Relaxed surfaces of TeSbLiO6 (R3)

Miller indices refer to the conventional cell with roughly a = 5.0 Å, c = 13.4 Å. A slab's termination, or an adsorbate's site, needn't be the most stable one. Unless it was free, the lattice is the bulk crystal's, which may come from another functional.

A (11-26) slab (7 Li, 42 O, 7 Sb and 7 Te atoms), relaxed in r2SCAN+rVV10 with the first 22 atoms held:
63
Lattice="7.3204 0 0 -3.4633 8.004 0 0 0 25.7574" pbc="T T F"
Li -1.094 4.278 11.37
O 3.661 7.972 11.401
O 5.922 2.39 11.526
O 4.604 5.279 11.581
Te 0.413 1.762 11.805
Sb 4.078 1.764 11.811
O 2.201 1.133 11.917
O 0.001 6.123 11.95
O 0.869 3.575 12.14
Li 2.763 7.531 13.037
O 3.661 3.221 13.067
O 4.604 0.527 13.248
O 2.458 5.643 13.193
Sb 0.614 5.017 13.478
Te 4.27 5.015 13.472
O 0.001 1.372 13.617
O -1.262 4.386 13.584
O -2.594 6.828 13.807
Li 2.763 2.779 14.704
O 0.198 6.473 14.734
O 2.458 0.892 14.86
O 1.14 3.78 14.915
O 0.248 3.141 6.736
O 3.221 1.806 7.671
Li 2.298 6.206 7.733
Li 2.57 0.073 8.104
O 2.069 4.114 8.274
O 0.646 6.853 8.302
O 3.623 7.391 8.45
O 5.611 2.668 8.544
Te 3.791 3.226 8.63
Sb 0.189 3.306 8.583
O 4.426 5.015 8.695
O -0.251 4.745 9.762
O 0.741 2.004 9.882
O -1.393 7.147 9.86
Sb 4.065 6.538 10.106
Te 0.45 6.561 10.128
O 3.466 3.01 10.429
O 2.214 5.867 10.385
O 4.425 0.353 10.517
Sb 0.594 0.315 15.135
Te 4.265 0.294 15.084
O 2.583 7.624 15.345
O 4.758 2.09 15.383
O 4.065 4.709 15.358
Li -1.377 5.714 15.556
O 0.243 1.657 16.492
O -0.934 4.218 16.56
O -2.266 7.064 16.612
O 2.657 2.888 16.811
Te 0.845 3.48 16.844
O 3.824 0.036 16.929
Sb 4.563 3.408 16.887
O 1.579 5.291 17.038
Sb 1.093 6.749 18.092
O 4.291 4.989 18.229
O 4.975 2.285 18.305
Te -2.513 6.736 18.46
O 0.565 3.183 18.62
Li -0.69 1.768 18.708
O 2.703 7.41 18.804
O -0.528 6.417 19.008

A (11-26) slab (10 Li, 60 O, 10 Sb and 10 Te atoms), relaxed in r2SCAN+rVV10 with the first 33 atoms held:
90
Lattice="7.3204 0 0 -3.4633 8.004 0 0 0 30.7578" pbc="T T F"
Li 2.763 7.531 13.037
O 3.661 3.221 13.067
O 4.604 0.527 13.248
O 2.458 5.643 13.193
Sb 0.614 5.017 13.478
Te 4.27 5.015 13.472
O 0.001 1.372 13.617
O -1.262 4.386 13.584
O -2.594 6.828 13.807
Li 2.763 2.779 14.704
O 0.198 6.473 14.734
O 2.458 0.892 14.86
O 1.14 3.78 14.915
Sb 0.614 0.266 15.144
Te 4.27 0.264 15.138
O 3.858 4.625 15.284
O 2.595 7.638 15.251
O 4.726 2.076 15.474
O 0.198 1.722 16.401
Li -0.7 6.032 16.371
O -1.005 4.145 16.527
O -2.323 7.033 16.582
Te 0.807 3.516 16.805
Sb 4.472 3.519 16.811
O 2.595 2.887 16.917
O 0.395 7.877 16.951
O 1.263 5.329 17.141
Li 6.62 1.281 18.037
O 4.055 4.975 18.068
O 4.998 2.282 18.249
O 2.852 7.397 18.193
Te -2.657 6.769 18.472
Sb 1.008 6.771 18.478
O 0.25 3.164 6.758
O 3.232 1.819 7.644
Li 2.29 6.156 7.749
Li 2.612 0.083 8.099
O 2.057 4.105 8.281
O 0.635 6.821 8.303
O 3.586 7.386 8.46
O 5.61 2.653 8.562
Te 3.79 3.219 8.638
Sb 0.178 3.303 8.608
O 4.41 5.009 8.687
O -0.275 4.737 9.784
O 0.774 1.985 9.874
O -1.406 7.154 9.85
Sb 4.054 6.54 10.115
Te 0.434 6.55 10.137
O 3.433 2.99 10.428
O 2.202 5.858 10.379
O 4.392 0.352 10.484
Li -1.11 4.28 11.424
O 3.656 7.979 11.406
O 5.918 2.383 11.527
O 4.612 5.31 11.577
Te 0.427 1.745 11.786
Sb 4.047 1.736 11.809
O 2.192 1.133 12.042
O 0.002 6.145 11.963
O 0.854 3.574 12.132
O 0.335 3.119 18.615
O -0.861 6.188 18.649
O 1.289 0.567 18.927
O 4.066 0.24 19.766
O 2.811 2.671 19.819
Li 3.183 4.586 19.782
O 1.515 5.531 19.923
Te 4.626 2.07 20.092
Sb 0.954 2.105 20.17
O 4.41 6.432 20.344
O 6.413 1.404 20.36
O 5.119 3.862 20.385
Li -1.015 7.509 20.551
O 0.608 3.449 21.515
O 1.555 0.847 21.643
O -0.566 6.001 21.567
O 3.028 4.664 21.826
O 4.169 1.815 21.93
Sb 4.943 5.171 21.916
Te 1.219 5.27 21.869
O 1.95 7.082 22.037
Sb 4.918 0.533 23.096
O -2.664 6.762 23.239
O 5.344 4.04 23.318
Te 1.311 0.504 23.488
O 0.949 4.994 23.643
O 6.529 1.175 23.82
Li -0.322 3.615 23.793
O 3.301 0.197 24.018
